Relaxed structures from a DFT study of a free-standing (001) film of 6 cation layers cut from monoclinic (P21/c) ZrO2; with 2 × (O added as a peroxide) on each face per 27 Å² cell

They can include metastable forms, forms that only their symmetry keeps from distorting, and reference structures, such as a clean host or a free molecule. Many lattices were held, and may come from another functional. Learned potentials proposed many of the starting structures, and made any amorphous part.

A film (28 O and 12 Zr atoms), relaxed in r2SCAN+rVV10:
40
Lattice="5.1297 0 0 0 5.2336 0 0 0 30.7" pbc="T T F"
O 2.223 4.398 6.975
O 4.783 1.011 7.647
O 3.711 2.049 7.604
O 1.292 4.16 8.087
Zr 2.951 0.237 8.526
Zr 0.104 2.672 8.957
O 1.698 1.506 9.438
O 3.714 3.991 9.818
O 4.137 1.335 10.28
O 0.942 3.601 10.743
Zr 2.572 2.399 11.209
Zr 4.849 5.013 11.555
O 1.336 0.997 12.013
O 3.287 3.915 12.529
O 3.707 1.343 12.871
O 0.525 4.247 13.414
Zr 2.165 0.227 13.836
Zr 4.419 2.842 14.219
O 0.926 1.635 14.632
O 2.863 3.949 15.191
O 3.297 1.283 15.508
O 0.104 3.597 16.067
Zr 1.742 2.391 16.48
Zr 3.995 5.006 16.863
O 0.504 0.986 17.286
O 2.452 3.889 17.828
O 2.872 1.318 18.17
O 4.823 4.236 18.687
Zr 1.31 0.22 19.144
Zr 3.587 2.834 19.49
O 0.087 1.632 19.956
O 2.022 3.898 20.419
O 2.444 1.242 20.881
O 4.46 3.728 21.261
Zr 0.924 2.561 21.742
Zr 3.207 4.996 22.173
O 4.866 1.072 22.611
O 2.448 3.184 23.095
O 1.375 4.221 23.052
O 3.938 0.832 23.725

A film (28 O and 12 Zr atoms), relaxed in r2SCAN+rVV10:
40
Lattice="5.1297 0 0 0 5.2336 0 0 0 30.3" pbc="T T F"
O 0.335 4.139 6.994
O 4.64 1.215 7.095
O 3.546 2.208 7.285
O 1.657 4.097 7.631
Zr 3.065 0.334 8.182
Zr 0.136 2.787 8.495
O 1.662 1.462 9.011
O 3.716 4.025 9.474
O 4.112 1.33 9.822
O 0.957 3.625 10.332
Zr 2.561 2.415 10.783
Zr 4.845 5.022 11.155
O 1.326 1.021 11.605
O 3.278 3.915 12.134
O 3.708 1.35 12.441
O 0.52 4.259 13.002
Zr 2.16 0.241 13.419
Zr 4.407 2.852 13.807
O 0.918 1.648 14.219
O 2.853 3.966 14.782
O 3.29 1.299 15.087
O 0.094 3.611 15.653
Zr 1.732 2.407 16.063
Zr 3.984 5.02 16.448
O 0.494 1.001 16.87
O 2.44 3.906 17.415
O 2.862 1.335 17.753
O 4.811 4.254 18.273
Zr 1.297 0.239 18.729
Zr 3.573 2.852 19.076
O 0.076 1.652 19.541
O 2.009 3.918 20.005
O 2.432 1.264 20.466
O 4.445 3.745 20.847
Zr 0.912 2.584 21.327
Zr 3.195 5.017 21.759
O 4.856 1.088 22.195
O 1.36 4.246 22.637
O 2.432 3.208 22.684
O 3.92 0.866 23.306
